Relaxed structures: Fm-3m Al(100) on C2/m Nb2Se(001)

12 cells of Al(100) on 4 of Nb2Se(001), with [011] along [130]; the film is strained by +4.0% and −2.9% in the plane and −0.3% along its normal. The learned potential PET-MAD placed the film on the substrate, for up to three pairs of terminations. DFT then relaxed up to 6 Å on each side of the interface, with the rest of the substrate held and the rest of the film rigid, and the same atoms of each slab alone.

The interface (Al72Nb64Se32), relaxed in r2SCAN+rVV10:
168
Lattice="-5.1396 6.9977 0 -8.5659 -6.9977 0 0 0 43.2" pbc="T T F"
Se -8.57 -5.763 7.309
Se -10.283 1.234 7.309
Se -6.857 1.234 7.309
Se -3.431 1.234 7.309
Nb -10.283 -3.773 7.529
Nb -6.857 -3.773 7.529
Nb -8.57 3.225 7.529
Nb -5.144 3.225 7.529
Se -11.996 -1.762 7.701
Se -8.57 -1.762 7.701
Se -5.143 -1.762 7.701
Se -6.856 5.236 7.701
Nb -11.994 0.485 9.351
Nb -8.568 0.485 9.351
Nb -5.142 0.485 9.351
Nb -1.715 0.485 9.351
Nb -8.57 -4.078 9.572
Nb -5.143 -4.078 9.572
Nb -6.856 2.92 9.572
Nb -3.43 2.92 9.572
Nb -10.283 -1.779 9.761
Nb -6.857 -1.779 9.761
Nb -3.431 -1.779 9.761
Nb -5.144 5.219 9.761
Nb -8.566 -6.387 11.678
Nb -10.279 0.61 11.678
Nb -6.853 0.61 11.678
Nb -3.426 0.61 11.678
Nb -10.279 -4.156 11.869
Nb -6.853 -4.156 11.869
Nb -8.566 2.841 11.869
Nb -5.14 2.841 11.869
Nb -11.992 -1.761 12.082
Nb -8.566 -1.761 12.082
Nb -5.14 -1.761 12.082
Nb -6.853 5.236 12.082
Se -11.992 0.57 13.668
Se -8.566 0.57 13.668
Se -5.14 0.57 13.668
Se -1.713 0.57 13.668
Se -10.279 -2.426 14.072
Se -6.853 -2.426 14.072
Se -3.426 -2.426 14.072
Se -5.14 4.571 14.072
Nb -8.566 -4.428 14.233
Nb -10.279 2.57 14.233
Nb -6.853 2.57 14.233
Nb -3.426 2.57 14.233
Nb -10.279 -3.39 16.519
Nb -6.853 -3.39 16.519
Nb -8.566 3.608 16.519
Nb -5.14 3.608 16.519
Se -8.566 -5.391 16.68
Se -10.279 1.607 16.68
Se -6.853 1.607 16.68
Se -3.426 1.607 16.68
Se -11.992 -1.39 17.084
Se -8.566 -1.39 17.084
Se -5.14 -1.39 17.084
Se -1.713 -1.39 17.084
Nb -11.992 0.942 18.669
Nb -8.566 0.942 18.669
Nb -5.14 0.942 18.669
Nb -1.713 0.942 18.669
Nb -8.566 -3.661 18.882
Nb -5.14 -3.661 18.882
Nb -6.853 3.337 18.882
Nb -3.426 3.337 18.882
Nb -10.279 -1.438 19.08
Nb -6.854 -1.443 19.086
Nb -3.431 -1.434 19.083
Nb -5.142 5.568 19.082
Nb -6.84 1.021 20.95
Nb -8.588 -5.962 20.994
Nb -10.289 1.01 20.974
Nb -3.435 1.039 20.982
Nb -6.854 -3.768 21.199
Nb -10.28 -3.744 21.199
Nb -8.582 3.241 21.177
Nb -5.13 3.265 21.177
Nb -11.976 -1.357 21.346
Nb -1.733 -1.34 21.333
Nb -8.536 -1.394 21.374
Nb -5.138 -1.375 21.37
Se -8.543 0.928 22.931
Se -12.007 0.994 22.966
Se -5.141 1.004 22.976
Se -1.756 1.054 22.983
Se -10.268 -2.029 23.332
Se -5.177 5.061 23.298
Se -6.818 -2.102 23.367
Se -3.444 -2.027 23.37
Nb -6.857 2.996 23.423
Nb -5.061 -4.128 23.676
Nb -3.51 3.048 23.696
Nb -8.577 -4.058 23.776
Al -8.754 -6.25 25.816
Al -12.128 -1.683 25.83
Al -10.176 0.326 25.811
Al -8.041 2.076 25.798
Al -6.719 -4.409 25.916
Al -10.442 -3.983 25.936
Al -8.412 -2.137 25.919
Al -2.314 -1.033 25.923
Al -6.299 -0.301 25.921
Al -3.999 1.264 25.873
Al -5.68 3.522 25.852
Al -4.602 -2.663 25.993
Al -8.219 -0.033 27.805
Al -12.019 0.492 27.842
Al -5.522 5.668 27.806
Al -6.488 -2.391 27.905
Al -10.303 -1.857 27.866
Al -4.302 -0.671 27.88
Al -2.114 1.025 27.88
Al -6.013 1.638 27.876
Al -9.888 2.26 27.928
Al -3.84 3.346 27.928
Al -7.711 3.975 27.873
Al -8.576 -4.193 27.967
Al -2.367 -0.976 29.845
Al -8.794 -6.247 29.883
Al -6.647 -4.482 29.91
Al -10.51 -3.893 29.912
Al -4.503 -2.707 29.867
Al -8.376 -2.122 29.882
Al -12.229 -1.554 29.866
Al -6.236 -0.389 29.854
Al -10.084 0.18 29.865
Al -4.088 1.339 29.878
Al -7.933 1.929 29.868
Al -5.798 3.696 29.869
Al -8.581 -4.179 31.91
Al -6.439 -2.429 31.91
Al -10.294 -1.846 31.91
Al -4.298 -0.68 31.91
Al -8.152 -0.097 31.91
Al -12.007 0.486 31.91
Al -2.156 1.07 31.91
Al -6.011 1.653 31.91
Al -9.865 2.236 31.91
Al -3.869 3.402 31.91
Al -7.724 3.985 31.91
Al -5.582 5.735 31.91
Al -8.794 -6.221 33.914
Al -6.653 -4.472 33.914
Al -10.507 -3.889 33.914
Al -4.511 -2.723 33.914
Al -8.366 -2.139 33.914
Al -12.22 -1.556 33.914
Al -2.37 -0.973 33.914
Al -6.224 -0.39 33.914
Al -10.079 0.193 33.914
Al -4.083 1.359 33.914
Al -7.938 1.942 33.914
Al -5.796 3.692 33.914
Al -8.579 -4.181 35.94
Al -6.437 -2.431 35.94
Al -10.292 -1.848 35.94
Al -4.296 -0.682 35.94
Al -8.151 -0.099 35.94
Al -12.005 0.484 35.94
Al -2.154 1.068 35.94
Al -6.009 1.651 35.94
Al -9.864 2.234 35.94
Al -3.868 3.4 35.94
Al -7.722 3.983 35.94
Al -5.581 5.733 35.94

The strained slab of Fm-3m Al(100) alone (Al72), relaxed in r2SCAN+rVV10:
72
Lattice="-5.1396 6.9977 0 -8.5659 -6.9977 0 0 0 24" pbc="T T F"
Al -8.792 -6.23 6.984
Al -6.651 -4.48 6.984
Al -10.505 -3.897 6.984
Al -4.509 -2.731 6.984
Al -8.364 -2.148 6.984
Al -12.218 -1.565 6.984
Al -2.368 -0.982 6.984
Al -6.222 -0.398 6.984
Al -10.077 0.185 6.984
Al -4.081 1.351 6.984
Al -7.935 1.934 6.984
Al -5.794 3.684 6.984
Al -8.578 -4.189 8.984
Al -6.436 -2.439 8.984
Al -10.291 -1.856 8.984
Al -4.295 -0.69 8.984
Al -8.15 -0.107 8.984
Al -12.004 0.476 8.984
Al -2.153 1.059 8.984
Al -6.008 1.643 8.984
Al -9.863 2.226 8.984
Al -3.867 3.392 8.984
Al -7.721 3.975 8.984
Al -5.58 5.725 8.984
Al -8.792 -6.23 10.959
Al -6.65 -4.48 10.959
Al -10.505 -3.897 10.959
Al -4.509 -2.731 10.959
Al -8.364 -2.148 10.959
Al -12.218 -1.564 10.959
Al -2.368 -0.981 10.959
Al -6.222 -0.398 10.959
Al -10.077 0.185 10.959
Al -4.081 1.351 10.959
Al -7.935 1.934 10.959
Al -5.794 3.684 10.959
Al -8.578 -4.189 13.005
Al -6.437 -2.439 13.005
Al -10.291 -1.856 13.005
Al -4.295 -0.69 13.005
Al -8.15 -0.107 13.005
Al -12.005 0.477 13.005
Al -2.154 1.06 13.005
Al -6.008 1.643 13.005
Al -9.863 2.226 13.005
Al -3.867 3.392 13.005
Al -7.722 3.976 13.005
Al -5.58 5.725 13.005
Al -8.792 -6.231 15.01
Al -6.65 -4.482 15.01
Al -10.505 -3.899 15.01
Al -4.509 -2.732 15.01
Al -8.363 -2.149 15.01
Al -12.218 -1.566 15.01
Al -2.367 -0.983 15.01
Al -6.222 -0.4 15.01
Al -10.077 0.183 15.01
Al -4.08 1.35 15.01
Al -7.935 1.933 15.01
Al -5.794 3.682 15.01
Al -8.576 -4.19 17.035
Al -6.435 -2.441 17.035
Al -10.29 -1.858 17.035
Al -4.294 -0.692 17.035
Al -8.148 -0.108 17.035
Al -12.003 0.475 17.035
Al -2.152 1.058 17.035
Al -6.007 1.641 17.035
Al -9.861 2.224 17.035
Al -3.865 3.39 17.035
Al -7.72 3.974 17.035
Al -5.578 5.723 17.035
